Relaxed surfaces of LaNi2SnSb (P4/nmm)

Miller indices refer to the conventional cell with roughly a = 4.4 Å, c = 10.3 Å. A slab's termination, or an adsorbate's site, needn't be the most stable one. Unless it was free, the lattice is the bulk crystal's, which may come from another functional.

A (112) slab with F added as an adsorbate (FLa8Ni16Sb8Sn8), relaxed in RPBE with the first 20 atoms held:
41
Lattice="6.3392 0 0 0 12.2278 0 0 0 25.1147" pbc="T T F"
Sb 0 10.866 6.438
Ni 0 4.631 6.973
Sn 1.662 2.725 7.076
Sn 4.677 2.725 7.076
La 3.17 11.826 7.303
La 3.17 5.934 7.511
Ni 1.294 9.038 7.652
Ni 5.045 9.038 7.652
Ni 0 0.793 7.809
Sb 0 6.891 7.91
Ni 3.17 3.231 9.301
Sb 3.17 9.265 9.318
Sn 1.575 1.244 9.897
Sn 4.765 1.244 9.897
Ni 1.643 7.275 9.886
Ni 4.696 7.275 9.886
La 0 10.333 9.934
La 0 4.322 9.987
Ni 3.17 11.492 10.583
Sb 3.17 5.334 10.714
Sb 0 7.625 11.934
Ni 0 1.453 12.016
La 3.17 8.643 12.632
La 3.17 2.615 12.682
Ni 1.5 5.662 12.683
Ni 4.84 5.662 12.683
Sn 1.6 11.725 12.711
Sn 4.739 11.725 12.711
Sb 0 3.668 13.286
Ni 0.001 9.762 13.292
Sb 3.17 6.043 14.616
Ni 3.17 12.178 14.801
Ni 1.886 3.897 14.929
Ni 4.454 3.897 14.93
La 0 1.126 15.325
La 0 6.926 15.467
Ni 3.17 8.335 15.527
Sn 1.51 10.251 15.518
Sn 4.831 10.25 15.517
Sb 3.17 2.092 16.178
F 0.003 6.435 17.504
